Relaxed structures from a DFT study of the Σ51 (117)[1-10] symmetric tilt grain boundary in CsCl-type RuAl

They can include metastable forms and reference structures, such as a clean host or a free molecule. Learned potentials proposed many of the starting structures, and made any amorphous part.

The cleaved cell (60 Al and 60 Ru atoms, net moment 1 μB), relaxed in r2SCAN:
120
Lattice="4.2186 0 0 2.1093 15.0636 0 0 0 38.4501" pbc="T T F"
Al 1.055 4.556 6.731
Al 3.164 2.455 7.111
Ru 3.164 8.394 7.308
Al 1.055 0.277 7.507
Ru 1.055 6.909 7.643
Ru 3.164 4.778 7.912
Al 5.274 13.243 7.887
Al 3.164 10.933 8.22
Ru 1.055 2.616 8.315
Ru 3.164 0.529 8.697
Al 5.274 9.091 8.729
Ru 3.164 13.425 9.053
Al 3.164 6.908 9.234
Al 1.055 4.936 9.489
Ru 5.274 11.404 9.541
Al 3.164 2.897 9.829
Ru 3.164 9.293 10.104
Al 1.055 0.798 10.226
Ru 1.055 7.258 10.568
Al 5.274 13.813 10.615
Ru 3.164 5.154 10.985
Al 3.164 11.712 11.029
Ru 1.055 3.136 11.332
Al 5.274 9.631 11.52
Ru 3.164 1.101 11.703
Al 3.164 7.535 12.026
Ru 3.164 14.102 12.065
Al 1.055 5.467 12.443
Ru 5.274 12.016 12.454
Al 3.164 3.377 12.849
Ru 3.164 9.933 12.948
Al 1.055 1.357 13.202
Ru 5.274 7.847 13.457
Al 5.274 14.4 13.522
Ru 3.164 5.758 13.873
Al 3.164 12.373 13.885
Ru 1.055 3.65 14.313
Al 5.274 10.218 14.308
Ru 3.164 1.587 14.78
Al 3.164 8.098 14.967
Ru 3.164 14.698 15.096
Al 1.055 6.129 15.326
Ru 5.274 12.651 15.311
Al 3.164 3.935 15.67
Ru 3.164 10.519 15.658
Al 1.055 1.771 16.463
Ru 5.274 8.458 16.664
Al 5.274 14.9 16.718
Ru 3.164 6.306 16.779
Al 3.164 12.88 16.812
Al 5.274 10.868 16.916
Ru 1.055 4.176 17.036
Ru 3.164 10.641 18.233
Ru 3.164 2.038 18.289
Al 3.164 4.444 18.317
Al 1.055 6.451 18.333
Ru 5.274 12.871 18.283
Ru 3.164 14.987 18.283
Al 3.164 8.224 18.388
Ru 1.055 4.147 19.599
Al 5.274 10.77 19.586
Al 3.164 12.826 19.733
Ru 3.164 6.26 19.898
Al 5.274 14.875 19.865
Al 1.055 1.735 20.13
Ru 5.274 8.372 20.07
Ru 3.164 10.446 20.857
Al 3.164 3.913 20.969
Ru 5.274 12.57 21.22
Al 1.055 6.074 21.343
Ru 3.164 14.635 21.449
Al 3.164 8.064 21.701
Ru 3.164 1.564 21.795
Al 5.274 10.121 22.23
Ru 1.055 3.62 22.322
Al 3.164 12.268 22.632
Ru 3.164 5.72 22.792
Al 5.274 14.328 22.99
Ru 5.274 7.79 23.206
Al 1.055 1.292 23.35
Ru 3.164 9.854 23.649
Al 3.164 3.345 23.789
Ru 5.274 11.921 24.071
Al 1.055 5.437 24.236
Ru 3.164 14.008 24.444
Al 3.164 7.5 24.676
Ru 3.164 1.01 24.82
Al 5.274 9.563 25.116
Ru 1.055 3.08 25.25
Al 3.164 11.632 25.52
Ru 3.164 5.144 25.703
Al 5.274 13.698 25.879
Ru 1.055 7.213 26.138
Al 1.055 0.717 26.272
Ru 3.164 9.27 26.58
Al 3.164 2.777 26.676
Ru 5.274 11.346 27
Al 1.055 4.872 27.145
Ru 3.164 13.418 27.375
Al 3.164 6.922 27.619
Ru 3.164 0.401 27.709
Al 5.274 8.984 28.019
Ru 1.055 2.5 28.132
Al 3.164 11.067 28.428
Ru 3.164 4.521 28.6
Al 5.274 13.162 28.774
Ru 1.055 6.632 29.123
Al 1.055 0.189 29.178
Al 3.164 2.12 29.457
Ru 3.164 8.703 29.627
Al 1.055 4.301 29.965
Ru 5.274 10.848 29.952
Al 3.164 6.212 30.433
Ru 3.164 13.027 30.397
Ru 5.274 14.891 30.673
Al 5.274 8.479 30.771
Ru 1.055 2.077 31.001
Al 3.164 10.639 31.235
Ru 3.164 3.613 31.356
Ru 5.274 12.648 31.719

The cleaved cell (60 Al and 60 Ru atoms, net moment 2.4 μB), relaxed in r2SCAN:
120
Lattice="4.2186 0 0 2.1093 15.0636 0 0 0 38.4501" pbc="T T F"
Al 1.055 4.077 6.899
Ru 5.274 10.032 7.084
Al 3.164 1.944 7.291
Ru 3.164 8.227 7.47
Al 3.164 14.834 7.674
Ru 1.055 6.473 7.755
Al 5.274 12.559 7.977
Ru 3.164 4.284 8.082
Al 3.164 10.604 8.445
Ru 1.055 2.125 8.489
Ru 5.274 15.048 8.832
Al 5.274 8.575 9.022
Al 3.164 6.491 9.303
Ru 3.164 12.976 9.312
Al 1.055 4.477 9.633
Ru 5.274 10.914 9.859
Al 3.164 2.399 9.995
Ru 3.164 8.844 10.334
Al 1.055 0.317 10.401
Ru 1.055 6.775 10.738
Al 5.274 13.317 10.81
Ru 3.164 4.711 11.11
Al 3.164 11.246 11.284
Ru 1.055 2.669 11.476
Al 5.274 9.148 11.774
Ru 3.164 0.615 11.867
Al 3.164 7.055 12.198
Ru 3.164 13.615 12.281
Al 1.055 4.996 12.589
Ru 5.274 11.537 12.718
Al 3.164 2.942 12.964
Ru 3.164 9.45 13.176
Al 1.055 0.911 13.342
Ru 1.055 7.356 13.633
Al 5.274 13.917 13.737
Ru 3.164 5.276 14.056
Al 3.164 11.847 14.157
Ru 1.055 3.237 14.46
Al 5.274 9.732 14.606
Ru 3.164 1.202 14.842
Al 3.164 7.65 15.081
Ru 3.164 14.224 15.206
Al 1.055 5.587 15.528
Ru 5.274 12.131 15.585
Al 3.164 3.507 15.952
Ru 3.164 10.028 16.04
Al 1.055 1.474 16.354
Ru 5.274 7.959 16.572
Al 5.274 14.53 16.673
Ru 3.164 5.904 16.971
Al 3.164 12.483 16.998
Ru 1.055 3.782 17.409
Al 5.274 10.314 17.396
Ru 3.164 1.72 17.935
Al 3.164 8.194 18.117
Ru 3.164 14.795 18.226
Ru 5.274 12.746 18.416
Al 1.055 6.238 18.459
Al 3.164 4.098 18.749
Ru 3.164 10.618 18.73
Al 1.055 1.831 19.628
Al 5.274 14.966 19.85
Ru 3.164 6.404 19.943
Ru 5.274 8.544 19.87
Al 3.164 12.967 19.921
Al 5.274 10.949 19.978
Ru 1.055 4.244 20.141
Ru 3.164 10.709 21.254
Al 3.164 4.474 21.426
Ru 5.274 12.89 21.397
Ru 3.164 15.019 21.432
Ru 3.164 2.06 21.47
Al 1.055 6.489 21.492
Al 3.164 8.305 21.666
Al 5.274 10.653 22.612
Ru 1.055 4.143 22.709
Al 3.164 12.784 22.828
Al 5.274 14.856 23
Ru 3.164 6.243 23.052
Al 1.055 1.732 23.304
Ru 5.274 8.291 23.324
Ru 3.164 10.358 23.907
Al 3.164 3.877 24.079
Ru 5.274 12.476 24.284
Al 1.055 6.017 24.513
Ru 3.164 14.567 24.553
Ru 3.164 1.525 24.916
Al 3.164 8.021 24.892
Al 5.274 10.063 25.324
Ru 1.055 3.59 25.448
Al 3.164 12.192 25.705
Ru 3.164 5.674 25.952
Al 5.274 14.248 26.029
Al 1.055 1.249 26.417
Ru 5.274 7.758 26.377
Ru 3.164 9.812 26.794
Al 3.164 3.281 26.87
Ru 5.274 11.863 27.148
Al 1.055 5.413 27.369
Ru 3.164 13.974 27.517
Al 3.164 7.448 27.836
Ru 3.164 0.918 27.868
Ru 1.055 3.043 28.338
Al 5.274 9.574 28.268
Al 3.164 11.621 28.614
Ru 3.164 5.02 28.831
Al 5.274 13.633 28.874
Al 1.055 0.762 29.32
Ru 1.055 7.188 29.348
Al 3.164 2.561 29.671
Ru 3.164 9.229 29.806
Al 1.055 4.856 30.186
Ru 5.274 11.453 30.168
Ru 3.164 13.631 30.46
Al 3.164 6.757 30.62
Ru 3.164 0.137 30.746
Al 5.274 9.108 30.981
Ru 1.055 2.653 31.239
Al 3.164 11.218 31.346
Ru 3.164 4.049 31.551
